Relaxed structures: P21 Te2O5(10-1) on F-43m SiC(110)

2 cells of Te2O5(10-1) on 6 of SiC(110), with [101] along [001]; the film is strained by +4.7% and −1.4% in the plane and −1.1% along its normal. The learned potential PET-MAD placed the film on the substrate, for up to three pairs of terminations. DFT then relaxed up to 6 Å on each side of the interface, with the rest of the substrate held and the rest of the film rigid, and the same atoms of each slab alone.

The interface (72 C, 80 O, 72 Si and 32 Te atoms), relaxed in r2SCAN+rVV10:
256
Lattice="0 8.7007 0 -9.2285 0 0 0 0 51.2" pbc="T T F"
C -6.155 1.129 6.798
C -3.079 1.129 6.798
C -0.002 1.129 6.798
C -6.155 5.479 6.798
C -3.079 5.479 6.798
C -0.002 5.479 6.798
Si -7.694 1.952 7.035
Si -4.618 1.952 7.035
Si -1.542 1.952 7.035
Si -7.694 6.303 7.035
Si -4.618 6.303 7.035
Si -1.542 6.303 7.035
Si -6.154 0.003 8.267
Si -3.077 0.003 8.267
Si -0.001 0.003 8.267
C -7.692 3.291 8.305
C -4.616 3.291 8.305
C -1.54 3.291 8.305
Si -6.154 4.353 8.267
Si -3.077 4.353 8.267
Si -0.001 4.353 8.267
C -7.692 7.641 8.305
C -4.616 7.641 8.305
C -1.54 7.641 8.305
C -6.154 1.085 9.849
C -3.078 1.085 9.849
C -0.002 1.085 9.849
C -6.154 5.435 9.849
C -3.078 5.435 9.849
C -0.002 5.435 9.849
Si -7.692 2.173 9.875
Si -4.616 2.173 9.875
Si -1.539 2.173 9.875
Si -7.692 6.523 9.875
Si -4.616 6.523 9.875
Si -1.539 6.523 9.875
Si -6.153 0.003 11.39
Si -3.077 0.003 11.39
Si -0.001 0.003 11.39
C -7.692 3.267 11.394
C -4.616 3.267 11.394
C -1.54 3.267 11.394
Si -6.153 4.353 11.39
Si -3.077 4.353 11.39
Si -0.001 4.353 11.39
C -7.692 7.617 11.394
C -4.616 7.617 11.394
C -1.54 7.617 11.394
C -6.152 1.088 12.928
C -3.076 1.088 12.928
C 0 1.088 12.928
Si -7.69 2.175 12.928
Si -4.614 2.175 12.928
Si -1.538 2.175 12.928
C -6.152 5.438 12.928
C -3.076 5.438 12.928
C 0 5.438 12.928
Si -7.69 6.526 12.928
Si -4.614 6.526 12.928
Si -1.538 6.526 12.928
Si -6.152 0 14.466
Si -3.076 0 14.466
Si 0 0 14.466
C -7.69 3.263 14.466
C -4.614 3.263 14.466
C -1.538 3.263 14.466
Si -6.152 4.35 14.466
Si -3.076 4.35 14.466
Si 0 4.35 14.466
C -7.69 7.613 14.466
C -4.614 7.613 14.466
C -1.538 7.613 14.466
C -6.152 1.088 16.004
C -3.076 1.088 16.004
C 0 1.088 16.004
Si -7.69 2.175 16.004
Si -4.614 2.175 16.004
Si -1.538 2.175 16.004
C -6.152 5.438 16.004
C -3.076 5.438 16.004
C 0 5.438 16.004
Si -7.69 6.526 16.004
Si -4.614 6.526 16.004
Si -1.538 6.526 16.004
Si -6.152 0 17.543
Si -3.076 0 17.543
Si 0 0 17.543
C -7.69 3.263 17.543
C -4.614 3.263 17.543
C -1.538 3.263 17.543
Si -6.152 4.35 17.543
Si -3.076 4.35 17.543
Si 0 4.35 17.543
C -7.69 7.613 17.543
C -4.614 7.613 17.543
C -1.538 7.613 17.543
C -6.15 1.095 19.077
C -3.08 1.079 19.1
C -0.003 1.086 19.085
Si -7.696 2.175 19.079
Si -4.608 2.179 19.082
Si -1.544 2.171 19.087
C -6.15 5.436 19.084
C -3.075 5.443 19.078
C -0.005 5.441 19.062
Si -7.691 6.521 19.07
Si -4.613 6.528 19.092
Si -1.541 6.533 19.095
Si -0.001 0.004 20.635
C -7.699 3.263 20.609
C -4.605 3.257 20.611
C -1.549 3.251 20.625
Si -6.15 4.345 20.626
Si -0.018 4.349 20.586
Si -3.074 4.359 20.614
C -7.689 7.62 20.586
C -4.615 7.618 20.649
C -1.541 7.628 20.65
Si -6.155 8.694 20.594
Si -3.075 0.007 20.669
C -3.07 5.466 22.147
C -0.019 5.487 22.064
Si -7.698 6.521 22.134
C -6.144 1.122 22.151
C -0.011 1.072 22.18
Si -7.713 2.166 22.169
Si -4.586 2.179 22.177
Si -1.53 2.163 22.212
C -6.156 5.452 22.163
Si -4.62 6.516 22.199
Si -1.549 6.568 22.219
C -3.07 1.055 22.254
Si -6.194 8.539 23.444
Si -9.179 4.374 23.539
C -7.725 7.698 23.533
C -4.604 3.294 23.608
C -1.476 3.344 23.628
C -7.686 3.35 23.558
Si -3.039 4.296 23.618
Si -6.137 4.292 23.655
Si -9.196 0.037 23.787
C -4.671 7.634 23.791
Si -3.154 0.049 23.897
C -1.539 7.669 23.891
O -9.012 5.44 24.78
O -2.991 5.287 24.921
O -8.922 0.988 25.076
O -6.143 5.09 25.098
O -3.462 1.048 25.213
Te -1.313 6.189 25.704
Te -5.044 6.519 25.825
Te -4.437 2.59 25.941
Te -0.126 2.735 25.918
O -6.656 7.419 26.315
O -2.654 7.191 26.556
O -5.814 1.518 26.72
O -1.217 4.643 26.759
O -1.247 1.627 26.965
O -0.121 7.15 26.983
O -8.01 2.973 27.362
O -3.479 2.867 27.628
O -7.94 0.427 27.746
Te -7.751 7.271 28.008
O -3.323 0.282 28.054
O -4.684 6.49 28.216
Te -6.875 1.848 28.451
Te -2.274 1.799 28.595
Te -2.997 7.141 28.6
O -5.957 3.357 29.033
O -1.351 3.319 29.169
O -5.769 0.506 29.32
O -1.16 0.477 29.386
O -8.08 1.914 30.004
O -8.373 7.771 30.075
O -3.447 1.915 30.151
O -3.679 7.728 30.381
Te -9.2 0.541 30.918
Te -4.585 0.541 30.918
Te -5.062 3.873 30.905
Te -0.448 3.873 30.905
O -6.772 4.549 31.441
O -2.158 4.549 31.441
O -5.552 2.114 31.525
O -0.937 2.114 31.525
O -5.833 8.094 31.797
O -1.219 8.094 31.797
O -8.137 0.713 32.507
O -3.523 0.713 32.507
O -7.865 6.692 32.785
O -3.251 6.692 32.785
O -9.08 4.243 32.868
O -4.466 4.243 32.868
Te -7.374 4.928 33.396
Te -2.76 4.928 33.396
Te -6.894 8.264 33.387
Te -2.28 8.264 33.387
O -5.972 1.049 34.025
O -1.358 1.049 34.025
O -5.758 6.934 34.238
O -1.143 6.934 34.238
O -8.065 8.339 34.939
O -3.451 8.339 34.939
O -8.275 5.524 35.159
O -3.661 5.524 35.159
Te -5.062 1.64 35.778
Te -0.448 1.64 35.778
Te -9.2 7.008 35.791
Te -4.585 7.008 35.791
O -6.772 2.315 36.314
O -2.158 2.315 36.314
O -5.552 8.581 36.398
O -0.937 8.581 36.398
O -5.833 5.86 36.67
O -1.219 5.86 36.67
O -8.137 7.18 37.38
O -3.523 7.18 37.38
O -9.08 2.009 37.74
O -4.466 2.009 37.74
O -7.865 4.458 37.658
O -3.251 4.458 37.658
Te -7.374 2.695 38.269
Te -2.76 2.695 38.269
Te -6.894 6.03 38.26
Te -2.28 6.03 38.26
O -6.064 7.538 38.989
O -1.45 7.538 38.989
O -5.763 4.669 39.112
O -1.149 4.669 39.112
O -8.078 6.052 39.865
O -3.464 6.052 39.865
O -8.335 3.166 40.024
O -3.72 3.166 40.024
Te -9.21 4.676 40.695
Te -4.596 4.676 40.695
Te -4.96 7.985 40.737
Te -0.346 7.985 40.737
O -6.609 0.139 41.353
O -1.994 0.139 41.353
O -5.552 6.24 41.36
O -0.938 6.24 41.36
O -5.913 3.478 41.464
O -1.299 3.478 41.464
O -8.229 4.706 42.344
O -3.615 4.706 42.344
O -8.928 8.194 42.603
O -4.314 8.194 42.603
O -8.169 2.018 42.683
O -3.555 2.018 42.683
Te -6.891 3.45 43.091
Te -2.277 3.45 43.091
Te -7.236 0.355 43.196
Te -2.621 0.355 43.196
O -5.989 1.864 43.773
O -1.375 1.864 43.773
O -6.512 4.586 44.412
O -1.897 4.586 44.412

The strained slab of P21 Te2O5(10-1) alone (80 O and 32 Te atoms), relaxed in r2SCAN+rVV10:
112
Lattice="0 8.7007 0 -9.2285 0 0 0 0 33.6" pbc="T T F"
O -8.847 2.011 6.988
O -4.232 2.012 6.989
O -8.287 4.683 7.689
O -3.673 4.683 7.69
Te -4.944 6.187 8.201
Te -0.33 6.186 8.201
Te -9.213 3.114 8.326
Te -4.598 3.114 8.327
O -5.87 4.536 8.724
O -1.256 4.536 8.723
O -6.643 7.042 8.796
O -2.029 7.042 8.796
O -5.919 1.866 9.08
O -1.305 1.865 9.08
O -8.22 3.068 9.939
O -3.606 3.068 9.94
O -7.846 0.319 10.027
O -3.232 0.319 10.027
O -8.941 6.452 10.031
O -4.327 6.451 10.031
Te -7.287 7.27 10.639
Te -2.674 7.27 10.639
Te -6.916 1.878 10.711
Te -2.301 1.878 10.711
O -6.043 3.379 11.383
O -1.428 3.379 11.383
O -5.781 0.521 11.535
O -1.167 0.521 11.536
O -8.083 1.879 12.283
O -3.469 1.879 12.283
O -8.378 7.742 12.401
O -3.764 7.742 12.401
Te -9.212 0.527 13.133
Te -4.598 0.527 13.133
Te -5.075 3.86 13.12
Te -0.461 3.86 13.12
O -5.564 2.1 13.74
O -0.95 2.1 13.74
O -6.785 4.535 13.656
O -2.17 4.535 13.656
O -5.845 8.08 14.011
O -1.231 8.08 14.011
O -8.149 0.7 14.721
O -3.535 0.7 14.721
O -7.877 6.679 15
O -3.263 6.679 15
O -9.092 4.229 15.082
O -4.478 4.229 15.082
Te -7.387 4.915 15.611
Te -2.772 4.915 15.611
Te -6.906 8.251 15.601
Te -2.292 8.251 15.601
O -5.985 1.035 16.239
O -1.371 1.035 16.239
O -5.77 6.921 16.453
O -1.156 6.921 16.453
O -8.078 8.326 17.154
O -3.464 8.326 17.154
O -8.288 5.51 17.374
O -3.673 5.51 17.374
Te -5.075 1.626 17.993
Te -0.461 1.626 17.993
Te -9.212 6.994 18.006
Te -4.598 6.994 18.006
O -6.785 2.302 18.529
O -2.17 2.302 18.529
O -5.564 8.567 18.613
O -0.95 8.567 18.613
O -5.845 5.846 18.884
O -1.231 5.846 18.884
O -8.149 7.166 19.594
O -3.535 7.166 19.594
O -7.877 4.445 19.873
O -3.263 4.445 19.873
O -9.092 1.996 19.955
O -4.478 1.996 19.955
Te -7.387 2.681 20.484
Te -2.772 2.681 20.484
Te -6.906 6.017 20.474
Te -2.292 6.017 20.474
O -6.077 7.524 21.203
O -1.462 7.524 21.203
O -5.775 4.656 21.327
O -1.161 4.656 21.327
O -8.091 6.038 22.079
O -3.477 6.038 22.079
O -8.347 3.152 22.238
O -3.733 3.152 22.238
Te -9.223 4.662 22.91
Te -4.609 4.662 22.91
Te -4.972 7.971 22.952
Te -0.358 7.971 22.952
O -6.621 0.126 23.567
O -2.007 0.126 23.567
O -5.565 6.226 23.575
O -0.95 6.226 23.575
O -5.926 3.464 23.678
O -1.311 3.464 23.678
O -8.241 4.692 24.559
O -3.627 4.692 24.559
O -8.941 8.181 24.818
O -4.327 8.181 24.818
O -8.182 2.004 24.898
O -3.567 2.004 24.898
Te -6.904 3.437 25.306
Te -2.289 3.437 25.306
Te -7.248 0.342 25.411
Te -2.634 0.342 25.411
O -6.001 1.851 25.988
O -1.387 1.851 25.988
O -6.524 4.573 26.627
O -1.91 4.573 26.627
